Relaxed structures from a DFT study of an O vacancy near the interface of HfO2/SiO2 on Si(001)

They can include metastable forms and reference structures, such as a clean host or a free molecule. Learned potentials proposed many of the starting structures, and made any amorphous part.

A periodic cell (H4Hf33O129Si122), relaxed in HSE06:
288
Lattice="10.8885 0 0 0 10.8885 0 1.0762 -0.3654 37.9438" pbc="T T T"
O 2.857 2.711 0.164
O 8.321 8.101 0.222
Si 4.033 3.836 0.296
Si 9.464 9.253 0.274
Si 1.595 1.717 0.426
Si 2.004 7.039 0.375
Si 4.103 9.377 0.428
Si 7.202 6.962 0.504
Si 7.508 1.786 0.578
Si 9.174 3.561 0.624
Si 0.243 8.131 1.546
Si 2.825 0.038 1.622
Si 8.48 0.004 1.716
Si 5.671 2.764 1.662
Si 3.024 5.448 1.717
Si 5.631 8.181 1.748
Si 8.303 5.372 1.805
Si 0.099 2.747 1.857
Si 4.268 1.363 2.98
Si 9.783 6.779 2.997
Si 1.527 9.516 3
Si 7.032 9.559 3.047
Si 1.558 4.144 3.068
Si 4.339 6.786 3.127
Si 9.78 1.277 3.193
Si 6.922 4.088 3.161
Si 5.625 0.01 4.381
Si 2.923 2.724 4.372
Si 8.345 2.689 4.434
Si 0.209 5.473 4.436
Si 8.4 8.15 4.364
Si 2.909 8.172 4.381
Si 5.639 5.45 4.533
Si 0.251 10.818 4.491
Si 6.976 1.347 5.774
Si 1.601 1.356 5.78
Si 4.244 4.064 5.797
Si 9.728 4.074 5.767
Si 1.563 6.829 5.774
Si 7.053 6.82 5.798
Si 4.28 9.525 5.756
Si 9.729 9.48 5.79
Si 2.944 0 7.149
Si 8.355 -0.02 7.103
Si 0.206 2.71 7.121
Si 5.628 2.711 7.128
Si 2.902 5.455 7.124
Si 5.655 8.173 7.127
Si 8.386 5.431 7.153
Si 11.087 8.141 7.153
Si 9.708 1.343 8.463
Si 4.306 1.36 8.513
Si 1.554 4.097 8.477
Si 6.989 4.064 8.483
Si 4.285 6.792 8.48
Si 9.737 6.789 8.525
Si 1.562 9.511 8.486
Si 7.02 9.529 8.49
Si 11.046 -0.041 9.813
Si 8.335 2.687 9.834
Si 2.944 2.766 9.82
Si 5.637 5.426 9.844
Si 2.942 8.163 9.842
Si 5.685 0.003 9.854
Si 11.091 5.423 9.869
Si 8.358 8.158 9.861
Si 1.55 1.361 11.054
Si 9.672 4.066 11.173
Si 1.575 6.803 11.2
Si 6.977 6.798 11.202
Si 4.345 9.515 11.185
Si 9.695 9.518 11.249
Si 7.016 1.338 11.27
Si 4.304 4.086 11.254
Si 2.959 0.071 12.38
Si 11.04 2.633 12.408
Si 8.33 5.445 12.548
Si 5.664 2.709 12.635
Si 2.954 5.497 12.586
Si 5.669 8.155 12.616
Si 11.097 8.152 12.558
Si 8.317 -0.061 12.677
Si 1.506 4.025 13.676
Si 1.662 9.586 13.716
Si 4.265 1.297 13.912
Si 9.769 1.303 13.909
Si 9.714 6.797 13.912
Si 7.006 4.102 13.993
Si 4.248 6.888 14.037
Si 6.989 9.458 14.132
Si 2.6 2.507 15.031
Si 10.913 5.157 15.045
Si 0.552 0.164 15.129
Si 8.705 2.947 15.166
Si 3.274 8.751 15.186
Si 5.082 10.379 15.209
Si 5.85 5.729 15.297
Si 8.222 7.827 15.444
O 1.553 1.375 15.569
O 9.821 4.06 15.647
O 7.043 6.747 15.743
H 0.806 5.78 16.134
O 3.002 3.351 16.361
O 8.131 2.183 16.492
O 11.195 10.224 16.526
H 5.356 -0.087 16.612
O 5.148 5.324 16.707
O 2.487 8.63 16.651
O 8.889 8.086 16.931
Si 1.277 9.333 17.492
Si 2.54 3.392 17.908
Si 7.836 2.658 18.008
O 6.425 3.449 17.969
O 9.981 5.903 17.98
O 1.025 3.995 18.051
Si 5.295 4.592 18.128
Si 9.771 7.498 18.169
O 11.22 8.214 18.171
O 2.588 1.892 18.478
O 9.186 3.449 18.48
O 3.789 4.184 18.605
Si 10.454 4.484 18.626
O 1.948 10.238 18.653
O 7.498 1.392 18.935
O 5.924 5.535 19.285
Si 2.006 0.758 19.445
O 9.028 7.772 19.612
O 11.38 1.222 19.827
O 6.61 10.013 20.039
O 10.68 4.722 20.196
Si 7.499 0.484 20.26
O 9.085 0.184 20.517
O 2.898 0.65 20.784
Si 6.364 5.178 20.804
Si 10.365 0.999 21.04
O 7.805 4.529 21.086
Si 9.197 7.981 21.212
Hf 5.946 8.761 21.397
O 5.268 4.158 21.451
O 6.337 6.654 21.503
O 7.013 1.21 21.611
O 10.396 8.87 21.649
O 3.403 5.944 21.674
Hf 9.695 4.455 21.818
O 10.021 2.396 21.865
O 9.295 6.557 22.039
O 1.865 7.977 21.999
O 7.849 8.547 22.027
O 2.828 3.288 22.145
Si 3.887 4.497 22.189
O 11.081 0.277 22.303
Si 3.355 7.474 22.272
O 5.361 10.241 22.585
Hf 3.128 1.129 22.671
O 11.264 4.836 23.13
Hf 0.811 9.253 23.072
Hf 7.592 6.66 23.325
O 2.688 10.097 23.312
Hf 6.57 0.884 23.514
O 4.849 1.934 23.573
O 1.599 1.876 23.667
O 3.832 4.688 23.848
O 6.467 5.051 23.833
Hf 10.454 1.572 23.925
O 8.4 2.004 23.981
O 8.857 4.887 23.951
O 5.919 7.682 24.001
O 3.42 7.352 24.065
Hf 1.854 3.887 24.15
Hf 4.459 9.311 24.264
O 11.519 7.852 24.578
O 10.688 -0.214 24.734
Hf 10.435 6.07 24.71
O 8.754 7.469 24.771
O 6.306 10.197 24.877
Hf 7.495 3.64 25.015
Hf 5.045 5.993 24.978
O 3.801 0.315 25.211
O 11.015 3.083 25.236
O 1.382 5.525 25.439
O 6.565 1.723 25.513
Hf 4.532 2.227 25.736
O 2.709 3.045 25.866
O 5.587 4.054 25.936
Hf 2.18 7.353 25.998
O 3.749 8.796 26.146
O 6.702 6.329 26.32
O 3.757 6.05 26.499
O 8.657 9.8 26.515
O 9.813 6.043 26.596
Hf 6.895 -0.202 26.753
Hf 8.327 7.61 26.777
Hf 10.573 10.484 26.779
O 1.492 0.816 26.887
O 7.991 3.792 26.906
O 1.299 9.154 26.875
Hf 3.048 10.505 27.008
O 9.949 1.503 27.051
Hf 0.945 2.752 27.144
O 4.694 1.006 27.416
O 6.543 8.883 27.566
Hf 6.512 4.962 27.884
O 9.979 7.954 28.041
O 1.945 6.931 28.06
O 7.281 1.181 28.179
O 10.4 3.954 28.195
O 2.255 3.81 28.311
Hf 8.889 2.542 28.389
O 4.915 3.738 28.481
Hf 3.383 5.504 28.492
O 8.034 6.204 28.53
Hf 9.968 5.89 28.749
O 5.219 6.448 28.833
O 2.764 9.744 28.945
O 10.638 10.359 28.861
Hf 0.831 8.535 28.988
Hf 5.603 1.931 29.198
O 0.922 1.902 29.372
O 7.303 3.5 29.409
Hf 5.782 8.375 29.39
O 5.42 10.516 29.649
O 3.745 1.546 29.926
O 11.078 6.949 30.118
Hf 2.36 3.001 30.2
O 9.266 1.897 30.271
O 2.896 5.133 30.374
O 7.382 8.227 30.385
Hf 10.896 0.506 30.586
Hf 3.649 10.409 30.565
O 9.546 4.665 30.763
O 4.451 8.521 30.921
O 11.747 9.375 30.897
O 5.859 2.526 31.253
Hf 7.928 3.263 31.404
O 1.941 0.855 31.613
O 1.071 3.709 31.666
Si 10.589 4.511 31.977
Si 7.717 8.425 31.951
O 3.512 3.413 32.067
O 7.083 4.944 32.101
O 9.172 7.858 32.209
Hf 11.158 7.88 32.152
O 9.883 0.128 32.282
O 2.409 7.237 32.261
O 7.474 9.972 32.322
Si 4.828 2.617 32.515
Hf 2.52 5.21 32.459
O 7.817 1.729 32.638
O 11.248 5.828 32.622
O 3.215 9.856 32.717
O 6.518 7.61 32.776
Si 8.415 0.27 32.929
O 4.244 1.133 32.866
Si 2.734 0.488 33.004
O 4.742 5.972 32.956
Hf 4.066 7.97 32.972
O 9.788 3.605 33.092
Si 6.389 5.96 33.109
O 5.424 3.312 33.862
O 11.183 8.723 33.947
O 1.917 0.792 34.324
O 2.446 5.226 34.419
O 7.189 5.852 34.525
O 8.266 0.08 34.55
Si 9.992 3.444 34.75
O 3.425 7.635 34.828
O 11.513 2.89 35.105
O 3.487 2.525 35.349
O 8.8 2.51 35.269
O 9.631 4.912 35.307
O 9.264 7.461 35.266
Si 5.11 2.789 35.387
Si 2.452 6.47 35.444
Si 10.756 8.139 35.378
O 6.205 1.573 35.524
Si 1.955 1.954 35.463
Si 8.484 6.062 35.492
Si 7.817 1.249 35.567
O 11.836 6.995 35.739
O 5.431 3.784 36.639
O 10.8 9.213 36.626
O 1.867 1.253 36.92
O 2.872 5.896 36.907
O 7.859 5.995 36.988
O 8.152 0.792 37.068
H 10.726 3.617 37.236
H 5.828 9.581 37.161
O 4.095 7.881 37.904

A periodic cell (H4Hf33O129Si122, charge +1, net moment 1 μB), relaxed in HSE06:
288
Lattice="10.8885 0 0 0 10.8885 0 1.0762 -0.3654 37.9438" pbc="T T T"
O 2.845 2.734 0.151
O 8.32 8.116 0.2
Si 4.024 3.857 0.287
Si 9.452 9.279 0.269
Si 1.59 1.737 0.442
Si 2.006 7.075 0.401
Si 4.105 9.404 0.42
Si 7.197 6.983 0.503
Si 7.508 1.807 0.589
Si 9.178 3.584 0.619
Si 0.242 8.173 1.548
Si 2.836 0.067 1.621
Si 8.489 0.031 1.722
Si 5.673 2.799 1.655
Si 3.038 5.478 1.72
Si 5.638 8.215 1.743
Si 8.314 5.402 1.796
Si 0.104 2.784 1.863
Si 4.278 1.397 2.976
Si 9.791 6.814 2.992
Si 1.537 9.552 2.997
Si 7.04 9.589 3.047
Si 1.569 4.179 3.068
Si 4.355 6.818 3.123
Si 9.793 1.309 3.192
Si 6.933 4.122 3.151
Si 5.641 0.051 4.375
Si 8.36 2.728 4.424
Si 2.94 2.763 4.368
Si 0.227 5.517 4.431
Si 2.926 8.21 4.37
Si 8.416 8.188 4.361
Si 0.273 -0.028 4.487
Si 5.662 5.49 4.526
Si 4.297 9.565 5.745
Si 1.621 1.397 5.776
Si 6.996 1.389 5.765
Si 4.268 4.106 5.786
Si 9.746 4.116 5.754
Si 1.585 6.873 5.766
Si 7.074 6.859 5.792
Si 9.752 9.523 5.779
Si 2.97 0.043 7.139
Si 8.385 0.031 7.088
Si 0.231 2.759 7.109
Si 5.657 2.759 7.117
Si 2.934 5.506 7.109
Si 8.414 5.476 7.143
Si 0.228 8.191 7.142
Si 5.679 8.219 7.115
Si 4.335 1.406 8.494
Si 9.736 1.396 8.453
Si 1.585 4.149 8.454
Si 7.022 4.111 8.474
Si 4.317 6.84 8.471
Si 9.768 6.84 8.507
Si 1.592 9.558 8.48
Si 7.052 9.579 8.465
Si 11.08 0.017 9.799
Si 5.726 0.056 9.827
Si 8.371 2.744 9.831
Si 2.98 2.822 9.792
Si 5.678 5.479 9.833
Si 11.131 5.48 9.842
Si 2.978 8.214 9.835
Si 8.393 8.218 9.836
Si 1.589 1.426 11.029
Si 4.345 4.131 11.23
Si 9.721 4.135 11.153
Si 1.61 6.849 11.187
Si 7.025 6.859 11.181
Si 4.398 9.57 11.16
Si 9.723 9.578 11.228
Si 7.046 1.388 11.254
Si 3.023 0.147 12.334
Si 11.092 2.707 12.386
Si 8.396 5.528 12.529
Si 11.132 8.218 12.526
Si 5.699 2.759 12.621
Si 2.998 5.535 12.56
Si 5.725 8.215 12.597
Si 8.347 -0.002 12.664
Si 1.714 9.661 13.636
Si 1.567 4.07 13.681
Si 4.3 1.349 13.91
Si 9.801 1.387 13.867
Si 7.068 4.167 13.94
Si 9.775 6.883 13.918
Si 4.298 6.93 13.989
Si 7.033 9.516 14.137
Si 0.578 0.225 15.035
Si 10.991 5.242 15.026
Si 2.633 2.537 15.056
Si 8.773 3.053 15.132
Si 3.292 8.776 15.106
Si 5.921 5.784 15.234
Si 5.099 10.412 15.192
Si 8.273 7.892 15.47
O 1.577 1.401 15.593
O 9.884 4.16 15.624
O 7.09 6.805 15.738
H 0.881 5.841 16.133
O 3.063 3.367 16.392
O 11.132 10.186 16.356
O 8.213 2.357 16.502
O 2.441 8.581 16.536
H 5.35 -0.071 16.607
O 5.248 5.321 16.65
O 8.881 8.105 17.012
Si 1.255 9.365 17.328
Si 8.044 2.837 18.023
Si 2.696 3.446 17.956
O 10.14 5.998 18.04
O 6.64 3.637 18.125
Si 5.432 4.705 18.106
O 1.217 4.108 18.18
Si 9.83 7.57 18.215
O 11.236 8.353 18.2
O 1.975 10.367 18.353
O 9.413 3.567 18.511
O 2.765 1.962 18.564
O 3.959 4.246 18.613
Si 10.649 4.613 18.712
O 7.814 1.557 18.95
O 5.964 5.775 19.235
Si 2.073 0.742 19.323
O 9.14 7.786 19.721
O 6.957 10.099 19.691
O 0.593 1.305 19.769
Si 7.714 0.564 20.178
O 10.807 4.891 20.299
O 2.853 0.266 20.645
O 9.245 0.263 20.672
Si 6.446 5.325 20.724
Hf 6.127 8.76 20.808
O 7.905 4.67 20.901
Si 10.552 1.114 21.048
Si 9.242 8.019 21.325
O 5.429 4.331 21.443
O 6.95 1.121 21.48
O 3.413 2.768 21.478
O 6.312 6.785 21.461
O 3.04 5.45 21.707
Hf 9.648 4.571 21.811
O 10.133 2.495 21.866
O 7.82 8.696 21.903
O 10.424 8.898 21.863
Si 3.958 4.137 22.037
O 9.163 6.632 22.242
O 5.112 9.547 22.152
O 11.438 0.415 22.261
O 1.937 7.831 22.307
Hf 2.879 1.108 22.417
Si 2.11 6.321 22.717
O 0.753 5.385 23.062
Hf 0.864 9.285 23.261
Hf 6.721 1.013 23.421
O 1.631 2.388 23.406
Hf 7.243 7.123 23.402
O 2.699 10.203 23.552
O 4.621 1.159 23.67
O 3.971 4.077 23.71
Hf 10.591 1.675 23.931
O 9.249 4.486 23.909
O 6.738 5.267 23.893
O 8.55 1.868 24
O 5.426 7.577 24.139
O 2.876 6.253 24.198
Hf 4.569 9.497 24.182
O 6.627 10.104 24.404
Hf 1.927 4.041 24.579
O 10.795 -0.19 24.677
O 11.411 7.822 24.674
Hf 10.199 6.103 24.785
O 8.555 7.464 24.836
Hf 7.564 3.566 24.904
Hf 4.919 5.703 24.994
O 11.139 2.967 25.36
O 6.613 1.601 25.528
Hf 4.585 2.095 25.686
O 3.399 8.659 25.732
O 5.563 3.901 25.831
O 0.98 5.433 25.776
O 4.695 -0.211 25.885
O 2.775 2.983 25.981
Hf 2.051 7.186 26.112
O 6.515 6.266 26.386
O 3.658 5.839 26.532
O 8.625 9.688 26.47
Hf 6.814 10.611 26.529
O 9.471 5.924 26.594
O 1.564 0.673 26.781
Hf 10.521 10.374 26.757
O 7.868 3.659 26.896
Hf 8.165 7.552 26.902
O 1.22 9.028 26.956
O 9.964 1.377 27.074
Hf 3.002 10.288 27.07
Hf 0.944 2.598 27.339
O 4.333 1.369 27.535
O 6.453 8.835 27.51
Hf 6.479 4.893 27.904
O 9.913 7.792 28.047
O 7.144 1.016 28.077
O 10.297 3.818 28.211
O 1.99 6.903 28.162
Hf 8.755 2.382 28.33
O 2.18 3.771 28.416
O 4.873 3.83 28.57
Hf 3.408 5.44 28.625
O 7.922 6.134 28.636
Hf 9.855 5.743 28.809
O 10.577 10.256 28.83
O 5.156 6.492 28.871
Hf 11.626 8.414 29.02
O 2.727 9.655 28.957
Hf 5.486 1.859 29.159
O 0.934 1.766 29.347
O 7.235 3.358 29.393
Hf 5.729 8.395 29.397
O 5.295 10.505 29.572
O 3.698 1.506 30.065
O 11.002 6.816 30.123
O 9.218 1.784 30.213
Hf 2.304 2.936 30.294
O 7.357 8.272 30.357
O 2.877 5.043 30.472
Hf 10.812 0.412 30.58
Hf 3.571 10.374 30.612
O 9.473 4.594 30.767
O 11.669 9.286 30.893
O 4.437 8.533 30.96
O 5.778 2.485 31.26
Hf 7.835 3.181 31.396
O 1.842 0.787 31.639
O 0.977 3.638 31.687
Si 7.666 8.371 31.943
Si 10.504 4.452 31.998
O 7.02 4.867 32.101
O 3.412 3.323 32.166
O 9.119 7.786 32.186
Hf 11.102 7.807 32.19
O 9.816 0.045 32.274
O 2.359 7.164 32.272
O 7.411 9.897 32.383
Si 4.761 2.533 32.535
Hf 2.451 5.141 32.539
O 7.761 1.65 32.614
O 11.18 5.761 32.649
O 6.465 7.528 32.724
O 3.103 9.783 32.728
O 4.177 1.034 32.856
Si 8.36 0.203 32.954
Si 2.649 0.421 33.033
O 4.687 5.91 32.995
Hf 4.014 7.908 32.991
O 9.704 3.555 33.108
Si 6.34 5.892 33.114
O 5.393 3.225 33.864
O 11.134 8.686 33.945
O 1.858 0.749 34.357
O 2.386 5.204 34.483
O 7.157 5.82 34.519
O 8.233 0.056 34.575
Si 9.936 3.414 34.77
O 3.374 7.615 34.84
O 11.464 2.858 35.099
O 3.444 2.492 35.342
O 8.737 2.491 35.284
O 9.592 4.892 35.308
O 9.222 7.445 35.256
Si 5.071 2.746 35.405
Si 10.707 8.131 35.395
Si 1.909 1.93 35.483
Si 8.446 6.044 35.498
Si 2.404 6.465 35.492
Si 7.775 1.218 35.601
O 6.16 1.525 35.561
O 11.788 6.992 35.765
O 5.407 3.779 36.617
O 10.767 9.232 36.61
O 1.836 1.252 36.945
O 2.844 5.911 36.946
O 7.83 6.002 36.994
O 8.139 0.773 37.095
H 5.823 9.606 37.148
H 10.73 3.631 37.227
O 4.096 7.906 37.895

A periodic cell (H4Hf33O129Si122, charge -1, net moment 1 μB), relaxed in HSE06:
288
Lattice="10.8885 0 0 0 10.8885 0 1.0762 -0.3654 37.9438" pbc="T T T"
O 2.855 2.709 0.147
O 8.32 8.096 0.206
Si 4.029 3.833 0.314
Si 9.46 9.25 0.293
Si 1.597 1.715 0.443
Si 2.003 7.041 0.398
Si 7.201 6.962 0.522
Si 4.101 9.373 0.451
Si 7.505 1.784 0.604
Si 9.169 3.555 0.647
Si 2.822 0.037 1.64
Si 0.239 8.13 1.566
Si 8.477 -0.002 1.735
Si 5.665 2.764 1.679
Si 3.021 5.446 1.735
Si 8.299 5.371 1.821
Si 5.63 8.178 1.767
Si 0.1 2.743 1.873
Si 4.263 1.363 3
Si 9.779 6.778 3.017
Si 1.522 9.517 3.018
Si 1.554 4.142 3.088
Si 4.336 6.784 3.146
Si 7.029 9.555 3.07
Si 9.779 1.273 3.211
Si 6.914 4.091 3.179
Si 5.622 0.01 4.394
Si 2.919 2.724 4.387
Si 8.34 2.689 4.439
Si 8.399 8.147 4.381
Si 2.905 8.173 4.39
Si 0.206 5.472 4.451
Si 5.633 5.451 4.549
Si 0.25 10.817 4.507
Si 6.975 1.349 5.785
Si 1.599 1.356 5.796
Si 4.24 4.062 5.812
Si 9.721 4.071 5.776
Si 1.561 6.831 5.785
Si 7.051 6.82 5.812
Si 4.274 9.525 5.768
Si 9.728 9.478 5.805
Si 8.353 -0.019 7.101
Si 0.201 2.711 7.121
Si 5.626 2.709 7.13
Si 2.899 5.456 7.125
Si 5.65 8.174 7.128
Si 2.943 -0.001 7.154
Si 8.383 5.429 7.155
Si 11.087 8.139 7.158
Si 9.703 1.345 8.462
Si 4.304 1.36 8.516
Si 1.548 4.099 8.475
Si 6.986 4.064 8.484
Si 4.281 6.795 8.48
Si 9.734 6.788 8.526
Si 1.561 9.51 8.49
Si 7.018 9.53 8.488
Si 5.683 0.001 9.845
Si 11.042 -0.039 9.8
Si 8.333 2.689 9.823
Si 2.939 2.768 9.805
Si 5.633 5.427 9.832
Si 2.942 8.164 9.834
Si 8.355 8.161 9.847
Si 11.088 5.423 9.859
Si 1.546 1.363 11.039
Si 4.3 4.086 11.24
Si 9.669 4.067 11.161
Si 1.574 6.804 11.19
Si 6.975 6.799 11.185
Si 4.347 9.511 11.177
Si 9.691 9.521 11.235
Si 7.016 1.339 11.257
Si 2.958 0.073 12.352
Si 11.037 2.632 12.384
Si 8.329 5.449 12.521
Si 11.092 8.156 12.538
Si 5.66 2.711 12.611
Si 2.952 5.496 12.567
Si 5.668 8.151 12.597
Si 8.316 -0.06 12.658
Si 1.5 4.024 13.655
Si 1.661 9.591 13.693
Si 4.26 1.3 13.887
Si 9.767 1.307 13.891
Si 9.709 6.8 13.891
Si 7.007 4.106 13.964
Si 4.246 6.887 14.02
Si 6.987 9.457 14.111
Si 2.596 2.507 15.005
Si 10.906 5.158 15.018
Si 0.552 0.17 15.103
Si 8.702 2.957 15.139
Si 3.273 8.754 15.156
Si 5.077 10.38 15.177
Si 5.856 5.728 15.27
Si 8.217 7.828 15.421
O 1.552 1.377 15.565
O 9.817 4.065 15.645
O 7.041 6.747 15.742
H 0.795 5.78 16.113
O 3.005 3.348 16.344
O 8.116 2.205 16.476
O 11.192 10.23 16.508
H 5.349 -0.089 16.584
O 2.488 8.632 16.633
O 5.173 5.299 16.691
O 8.882 8.087 16.922
Si 1.276 9.336 17.46
Si 2.542 3.395 17.884
Si 7.841 2.656 17.995
O 6.421 3.431 18.019
O 1.028 3.998 18.044
O 9.98 5.909 17.985
Si 5.297 4.587 18.116
Si 9.771 7.507 18.151
O 11.219 8.223 18.159
O 2.586 1.901 18.474
O 9.188 3.451 18.479
O 3.786 4.189 18.593
Si 10.456 4.486 18.609
O 1.943 10.239 18.636
O 7.537 1.376 18.922
O 5.916 5.54 19.281
Si 2.001 0.757 19.42
O 9.04 7.782 19.61
O 11.376 1.219 19.819
O 6.616 10.014 20.036
O 10.681 4.714 20.187
Si 7.507 0.485 20.253
O 9.086 0.174 20.546
O 2.891 0.648 20.766
Si 6.361 5.176 20.793
Si 10.372 0.997 21.039
O 7.803 4.532 21.088
Si 9.201 7.981 21.207
Hf 5.95 8.756 21.383
O 5.267 4.158 21.45
O 6.334 6.649 21.504
O 7.006 1.216 21.598
O 3.4 5.946 21.676
O 10.391 8.869 21.675
Hf 9.698 4.456 21.803
O 10.027 2.393 21.867
O 9.298 6.555 22.036
O 1.87 7.984 22.004
O 7.847 8.538 22.023
O 2.825 3.292 22.139
Si 3.886 4.499 22.185
O 11.102 0.282 22.3
Si 3.359 7.477 22.274
Hf 3.116 1.136 22.644
O 5.376 10.23 22.582
O 11.262 4.834 23.13
Hf 0.818 9.259 23.077
Hf 7.591 6.652 23.319
O 2.7 10.107 23.314
Hf 6.569 0.882 23.501
O 4.838 1.918 23.566
O 1.603 1.881 23.668
O 3.833 4.685 23.846
O 6.466 5.045 23.836
Hf 10.458 1.576 23.922
O 8.402 2.001 23.979
O 8.857 4.887 23.955
O 5.922 7.674 24.01
O 3.423 7.352 24.066
Hf 1.855 3.889 24.151
Hf 4.466 9.312 24.265
O 11.522 7.855 24.584
O 10.693 -0.21 24.735
Hf 10.434 6.072 24.706
O 8.753 7.466 24.769
O 6.317 10.196 24.872
Hf 7.497 3.638 25.016
Hf 5.048 5.99 24.981
O 3.816 0.302 25.231
O 11.017 3.08 25.239
O 1.382 5.525 25.438
O 6.563 1.723 25.504
Hf 4.53 2.22 25.732
O 2.711 3.044 25.866
O 5.587 4.049 25.94
Hf 2.183 7.352 26.002
O 3.752 8.79 26.15
O 6.702 6.328 26.325
O 3.757 6.045 26.501
O 8.663 9.798 26.515
O 9.815 6.045 26.594
Hf 6.903 -0.2 26.747
Hf 8.331 7.607 26.775
Hf 10.579 10.484 26.782
O 1.5 0.813 26.891
O 7.993 3.791 26.907
O 1.304 9.154 26.881
Hf 3.055 10.5 27.019
O 9.955 1.501 27.057
Hf 0.95 2.75 27.148
O 4.695 1.017 27.424
O 6.542 8.892 27.568
Hf 6.516 4.961 27.888
O 9.982 7.953 28.044
O 1.95 6.932 28.063
O 7.284 1.184 28.176
O 10.404 3.955 28.195
O 2.259 3.811 28.313
Hf 8.892 2.542 28.394
O 4.919 3.747 28.492
Hf 3.388 5.504 28.499
O 8.038 6.204 28.532
Hf 9.972 5.89 28.754
O 5.223 6.454 28.835
O 10.642 10.359 28.863
Hf 0.832 8.534 28.996
O 2.769 9.744 28.958
Hf 5.606 1.933 29.203
O 0.924 1.903 29.374
O 7.308 3.501 29.412
Hf 5.783 8.381 29.395
O 5.426 10.526 29.657
O 3.746 1.55 29.928
O 11.083 6.946 30.119
Hf 2.361 3.004 30.206
O 9.27 1.896 30.272
O 2.897 5.133 30.378
O 7.383 8.23 30.388
Hf 10.899 0.506 30.592
Hf 3.656 10.415 30.578
O 9.551 4.667 30.764
O 4.458 8.528 30.926
O 11.741 9.374 30.903
O 5.86 2.531 31.257
Hf 7.931 3.265 31.414
O 1.941 0.854 31.616
O 1.071 3.708 31.671
Si 10.59 4.511 31.983
Si 7.719 8.423 31.955
O 3.514 3.413 32.071
O 7.084 4.946 32.104
O 9.175 7.853 32.204
Hf 11.161 7.882 32.169
O 9.884 0.132 32.287
O 2.412 7.237 32.264
O 7.481 9.97 32.328
Si 4.829 2.618 32.523
Hf 2.522 5.21 32.472
O 7.816 1.725 32.633
O 11.251 5.828 32.626
O 3.211 9.855 32.721
O 6.521 7.609 32.779
Si 8.417 0.271 32.94
O 4.244 1.128 32.854
Si 2.732 0.488 33.011
O 4.744 5.973 32.959
Hf 4.067 7.969 32.985
O 9.784 3.606 33.094
Si 6.392 5.959 33.119
O 5.425 3.308 33.868
O 11.174 8.729 33.954
O 1.915 0.793 34.327
O 2.453 5.23 34.425
O 7.19 5.852 34.531
O 8.265 0.084 34.557
Si 9.991 3.444 34.761
O 3.424 7.635 34.831
O 11.514 2.889 35.1
O 3.485 2.524 35.339
O 8.795 2.51 35.263
O 9.63 4.914 35.306
O 9.26 7.461 35.261
Si 5.109 2.788 35.402
Si 10.75 8.143 35.392
O 6.204 1.57 35.523
Si 1.955 1.952 35.476
Si 8.483 6.063 35.509
Si 2.452 6.472 35.461
Si 7.816 1.249 35.584
O 11.831 6.992 35.723
O 5.431 3.784 36.646
O 10.803 9.21 36.635
O 1.868 1.25 36.925
O 2.866 5.903 36.919
O 7.857 5.994 36.997
O 8.155 0.797 37.08
H 10.705 3.599 37.247
H 5.823 9.579 37.182
O 4.094 7.879 37.908
